Relaxed structures: amorphous Co73Ni15P12

A learned potential made each cell by melting and quenching, and DFT then relaxed it at 0 K.

A cell of the glass, with its volume free (Co72Ni15P12), relaxed in r2SCAN:
99
Lattice="10.2745 0 0 0 10.2745 0 0 0 10.2745" pbc="T T T"
Ni 3.075 8.726 0.044
Co 8.112 3.607 0.279
Ni 1.738 6.459 0.277
Co 6.033 2.041 0.408
Co 3.25 4.496 0.402
Ni 6.517 9.942 0.503
Co 2.351 2.226 0.716
Co 9.008 10.061 0.699
Co 9.547 6.12 0.769
Ni 5.28 7.65 0.861
Ni 1.42 0.071 1.048
Co 0.949 4.284 0.984
Co 10.216 2.136 1.117
Co 7.152 5.783 1.328
Co 3.878 0.373 1.368
P 9.388 8.148 1.745
Co 8.044 1.639 1.886
Co 6.461 3.631 2.027
Co 4.816 5.369 1.972
Co 1.278 8.108 2.005
Co 4.228 2.625 2.198
P 2.728 6.365 2.221
Co 8.895 4.236 2.331
P 5.557 9.217 2.363
Co 10.016 0.146 2.74
Co 6.025 1.072 2.708
Ni 3.641 8.307 2.679
Ni 7.738 9.208 2.772
Ni 0.604 5.819 2.918
Co 1.896 1.74 2.956
Co 2.763 4.304 3.043
P 0.684 3.64 3.055
Co 8.63 6.632 3.135
Ni 6.058 7.196 3.226
Co 1.878 9.786 3.555
Co 9.583 2.102 3.676
Co 3.957 0.477 3.813
Co 7.449 2.835 3.978
Co 5.1 4.034 3.954
Co 7.194 5.124 3.961
Co 9.921 8.515 4.033
Ni 3.97 6.212 4.182
Co 1.831 7.324 4.3
Co 9.486 4.496 4.611
Co 5.919 9.4 4.566
Ni 8.007 0.471 4.742
Co 3.399 2.555 4.763
Co 5.634 1.72 4.885
Co 7.727 7.772 5.009
Co 1.079 2.813 5.168
Ni 3.568 8.704 5.216
Co 0.114 0.534 5.266
Co 1.91 5.136 5.286
Co 9.843 6.556 5.435
Ni 5.954 6.249 5.583
P 1.353 9.033 5.596
Co 8.899 2.729 5.982
Co 6.475 3.792 5.957
Co 4.205 4.498 6.016
Co 2.507 0.695 6.071
Co 9.327 8.727 6.415
Co 4.827 0.153 6.544
P 5.311 8.129 6.503
P 6.943 1.621 6.57
Co 8.188 5.17 6.62
Co 3.631 6.606 6.659
Co 1.358 7.171 6.727
Co 7.092 9.506 6.717
Co 0.253 4.493 6.868
Co 2.496 3.237 7.044
Co 4.672 2.379 7.114
Co 0.666 1.799 7.233
Co 8.863 0.76 7.31
Co 7.56 7.302 7.485
Co 3.399 8.921 7.747
Ni 5.79 5.34 7.769
Co 0.819 9.496 7.751
Co 6.815 3.181 8.349
Co 1.966 5.392 8.3
Co 9.812 6.954 8.327
Co 9.22 3.056 8.381
P 3.928 4.403 8.434
Co 6.285 0.793 8.503
Co 2.48 0.906 8.59
Co 5.75 8.616 8.686
Co 8.531 9.333 8.733
P 1.949 7.644 8.766
Co 8.03 5.378 9.043
Co 1.33 3.086 9.113
Co 4.018 6.602 9.163
P 10.237 4.86 9.333
P 4.418 0.037 9.407
Ni 0.158 0.842 9.361
Co 4.151 2.396 9.435
P 6.246 6.613 9.516
Co 8.124 1.448 9.719
Co 0.304 8.556 10.038
Co 5.661 4.415 10.099
Co 7.948 7.777 10.266

A cell of the glass, with its volume free (Co74Ni15P12), relaxed in r2SCAN:
101
Lattice="10.3465 0 0 0 10.3465 0 0 0 10.3465" pbc="T T T"
Co 5.789 0.284 0.53
Ni 8.371 9.958 0.622
Co 3.222 3.27 0.755
Co 1.354 8.202 0.911
Co 0.53 0.091 0.993
Co 4.813 6.78 1.105
Co 3.861 9.181 1.123
Ni 7.737 3.718 1.21
Co 2.223 5.485 1.224
Co 7.159 6.337 1.161
Ni 5.427 4.474 1.299
Co 9.983 5.149 1.319
Ni 9.305 7.657 1.295
Co 9.363 1.763 1.381
Ni 1.002 3.22 1.632
Co 6.53 8.563 1.592
Co 2.723 1.017 1.776
Co 4.988 2.183 1.807
Co 7.24 1.362 2.187
P 0.815 6.72 2.515
Co 2.937 7.375 2.503
P 3.919 5.173 2.687
P 8.175 5.249 2.748
Co 9.432 9.786 2.767
Co 5.139 0.039 2.878
Ni 1.651 9.439 2.906
Co 0.77 1.45 3.154
Ni 9.259 3.364 3.232
Co 2.887 2.988 3.266
Ni 6.051 5.653 3.317
P 7.28 9.717 3.316
Co 7.78 7.447 3.549
Co 6.624 3.221 3.556
P 3.82 8.91 3.786
Co 2.142 5.425 3.983
Co 10.027 5.594 3.986
P 4.741 2.002 4.099
P 0.92 3.603 4.148
Co 10.094 7.982 4.055
Co 2.987 0.638 4.207
Co 8.881 1.255 4.15
Co 4.299 6.795 4.337
Co 6.564 0.929 4.731
Ni 4.348 4.308 4.718
Co 5.922 8.714 4.756
Co 0.494 10.188 4.842
Ni 7.919 5.045 4.875
Co 2.037 7.869 4.855
Co 8.316 9.468 5.32
Co 1.501 1.812 5.705
Co 7.814 2.747 5.662
P 6.167 4.288 5.834
Co 9.923 3.704 5.897
Co 8.648 7.119 5.85
P 3.069 6.094 6.015
Ni 6.158 6.533 5.97
Co 4.732 0.145 6.137
Co 0.691 6.212 6.091
Co 4.092 8.197 6.186
Co 2.445 9.802 6.197
Co 3.995 2.393 6.284
Co 2.106 4.022 6.291
Co 9.505 1.091 6.43
Co 0.138 8.525 6.359
Co 7.27 0.832 7.049
Co 4.464 4.76 7.237
Co 6.216 8.868 7.288
Ni 7.868 4.977 7.355
Co 6.215 2.98 7.585
Co 8.73 9.303 7.686
Co 0.736 10.323 7.704
P 7.274 7 7.807
Co 1.863 7.966 7.824
Ni 2.797 1.072 7.865
Co 0.783 2.536 7.856
Co 8.732 2.752 7.887
Co 0.016 4.789 7.957
Co 9.607 7.026 8.009
Co 2.261 5.663 8.129
Co 4.475 6.974 8.056
Co 5.293 0.957 8.306
Ni 3.905 9.327 8.301
Co 3.23 3.227 8.535
P 7.09 10.04 9.108
Co 9.617 0.884 9.249
P 7.356 3.86 9.355
Co 6.191 5.733 9.356
Co 10.17 8.835 9.549
Co 7.809 7.942 9.699
Co 2.061 9.808 9.675
Ni 5.312 2.997 9.822
Co 1.44 4.225 9.767
Co 3.922 5.153 9.768
Co 8.728 5.624 9.758
Co 0.667 6.486 9.833
Co 5.432 8.309 9.798
Co 7.501 1.739 9.893
Co 3.051 7.406 9.899
Co 1.469 1.81 9.97
Co 9.675 3.311 10.007
Co 3.771 1.071 10.066

A cell of the glass, with its volume free (Co72Ni15P12), relaxed in r2SCAN:
99
Lattice="10.2748 0 0 0 10.2748 0 0 0 10.2748" pbc="T T T"
Co 5.31 7.121 0.031
P 0.805 2.46 0.057
Co 0.092 0.457 0.299
Co 3.076 5.91 0.329
Co 7.756 1.206 0.359
Co 9.068 3.289 0.59
Ni 6.839 9.146 0.648
Ni 2.057 8.943 0.656
Co 0.849 6.576 1.05
P 9.253 5.409 1.069
Co 5.402 2.588 1.175
Co 7.559 6.795 1.183
Co 7.017 4.345 1.279
Ni 9.597 8.429 1.343
Ni 4.326 9.759 1.442
Ni 2.275 1.428 1.596
Co 1.147 4.032 1.788
Co 5.224 5.679 1.992
Co 3.566 3.782 2.125
P 5.659 8.063 2.099
Co 8.587 0.125 2.244
Co 3.584 7.469 2.185
Co 10.162 1.944 2.256
P 0.81 10.017 2.27
Co 6.293 0.453 2.417
Ni 7.629 2.402 2.475
P 2.232 5.812 2.565
Co 4.219 1.551 3.044
Ni 1.308 7.872 3.028
Co 7.625 8.308 3.006
Co 9.227 4.133 3.056
Co 9.46 6.606 3.089
Co 5.694 3.7 3.248
Co 2.948 9.64 3.331
Co 7.318 5.609 3.427
Co 9.831 9.2 3.94
Co 3.8 5.309 3.997
Ni 1.419 0.93 4.064
P 0.509 2.969 4.126
Co 5.495 6.99 4.096
Co 5.198 9.411 4.119
Co 8.916 1.441 4.222
Co 1.147 5.044 4.3
Co 2.799 2.99 4.414
Co 6.214 1.569 4.507
Co 3.152 7.579 4.566
Co 7.608 9.867 4.721
Co 7.519 3.456 4.794
Co 8.261 7.465 5.096
Co 0.312 7.085 5.191
Co 3.975 1.045 5.333
Co 9.051 5.222 5.308
Co 4.925 3.752 5.431
Co 1.574 9.121 5.536
Co 6.585 5.54 5.689
P 9.717 10.014 5.949
Co 0.315 1.79 5.991
P 2.607 4.797 5.977
Co 6.208 7.948 6.098
Co 4.356 6.227 6.251
Co 5.976 10.257 6.313
Co 3.953 8.865 6.368
Co 8.112 1.484 6.456
Ni 2.203 7.103 6.704
Co 2.195 0.766 6.787
P 9.599 3.483 6.753
Co 5.834 2.24 6.939
Co 3.281 2.798 6.974
Co 0.559 5.448 7.087
Co 8.008 9.123 7.105
Co 7.495 3.937 7.162
Co 8.364 6.461 7.346
Co 10.266 8.035 7.312
Co 5.257 4.4 7.71
Co 4.289 0.556 7.864
Co 5.991 6.548 7.918
Ni 0.15 0.232 8.002
Co 1.141 2.91 8.141
Co 2.238 9.092 8.146
Ni 2.906 4.97 8.218
Co 7.02 0.728 8.381
Ni 5.759 8.923 8.444
Co 3.816 7.243 8.504
Ni 9.258 4.462 8.684
Co 9.011 2.014 8.763
Co 4.494 2.582 8.987
Co 1.497 6.878 9
Co 2.41 1 9.339
P 7.377 7.677 9.286
Co 6.827 3.026 9.361
Co 7.247 5.367 9.41
Ni 8.617 9.47 9.404
P 0.387 8.792 9.519
Co 9.383 6.869 9.593
P 3.913 9.317 9.603
Co 0.96 4.792 9.732
Co 5.451 0.765 10.072
Ni 4.986 4.638 10.094
Co 2.822 3.393 10.209

A cell of the glass, with its volume free (Co74Ni15P12), relaxed in r2SCAN:
101
Lattice="10.3483 0 0 0 10.3483 0 0 0 10.3483" pbc="T T T"
Co 8.516 6.275 0.032
Co 7.663 3.854 0.28
Co 9.879 4.309 0.625
Co 6.141 5.602 0.595
Co 1.425 8.118 0.637
Ni 3.401 9.659 0.615
Co 6.431 1.87 0.961
Co 7.827 10.176 1.03
Co 3.775 2.092 1.246
Co 4.355 7.388 1.185
Co 9.35 8.329 1.218
Co 2.084 3.91 1.268
Co 6.882 7.897 1.275
Co 0.585 2.114 1.487
Co 5.465 10.242 1.622
P 2.361 6.12 1.829
Co 0.035 6.277 1.834
Co 1.377 10.245 1.858
P 9.542 0.528 2.078
Co 8.685 2.81 2.099
Co 4.353 4.643 2.09
Ni 8.206 5.219 2.288
Co 6.38 3.627 2.44
Co 2.626 8.364 2.696
Co 5.915 6.305 2.797
Ni 0.175 4.029 2.943
Ni 3.51 0.194 2.958
P 7.081 9.337 3.01
Co 7.401 1.215 3.113
Co 5.07 8.44 3.2
Co 8.359 7.471 3.304
Ni 0.341 8.235 3.262
Co 1.943 2.023 3.459
Co 4.368 2.402 3.51
Co 2.715 4.211 3.644
Co 3.667 6.491 3.624
Co 1.192 6.084 3.858
Co 9.06 9.774 3.943
Co 9.915 1.749 4.004
Co 8.017 3.486 4.327
P 7.246 5.781 4.341
Co 1.412 10.105 4.322
Ni 5.562 0.246 4.381
Co 5.326 4.548 4.551
Ni 9.348 5.527 4.627
P 6.12 2.376 4.819
Co 3.499 8.897 4.865
Co 0.874 3.809 5.113
Co 5.243 7.031 5.237
Ni 7.088 8.746 5.151
Co 3.463 0.865 5.384
Co 1.62 7.74 5.41
Co 7.81 0.987 5.506
Co 2.768 5.596 5.602
Ni 9.591 7.893 5.552
Co 1.365 1.652 5.893
Co 3.293 3.228 5.876
Co 9.986 0.095 6
P 5.161 9.358 6.175
Co 9.502 2.454 6.306
Ni 6.786 5.662 6.445
Co 0.553 5.763 6.399
P 4.625 5.142 6.604
Co 7.177 3.11 6.692
Co 1.922 9.734 6.737
Co 5.44 1.288 6.837
P 8.83 4.801 6.751
Co 3.63 7.545 6.986
P 8.222 9.044 6.953
Ni 1.305 3.515 7.434
Co 6.266 7.941 7.421
Co 2.965 1.54 7.774
Co 8.652 6.929 7.767
Ni 4.855 3.426 7.907
Co 1.403 7.383 7.881
Ni 8.388 0.689 7.958
Co 2.701 5.371 8.042
Co 10.176 9.114 7.974
Ni 0.507 1.174 8.149
Co 4.087 9.746 8.085
Co 9.069 3.181 8.438
Co 5.055 5.978 8.547
Co 7.213 4.833 8.631
Co 10.185 5.241 8.625
Co 6.79 2.399 8.89
Co 1.928 9.59 9.048
Co 8.035 8.833 9.301
Co 3.004 3.332 9.416
P 6.705 7.092 9.4
Co 3.315 7.66 9.361
P 6.804 0.323 9.515
Co 4.679 1.225 9.479
Co 0.748 3.045 9.638
P 10.1 7.551 9.555
Ni 5.496 8.935 9.806
Co 1.403 5.876 10.111
Co 2.095 1.207 10.2
Co 10.215 10.122 10.201
Co 8.972 1.779 10.251
Co 5.214 3.58 10.287
Co 3.677 5.432 10.324
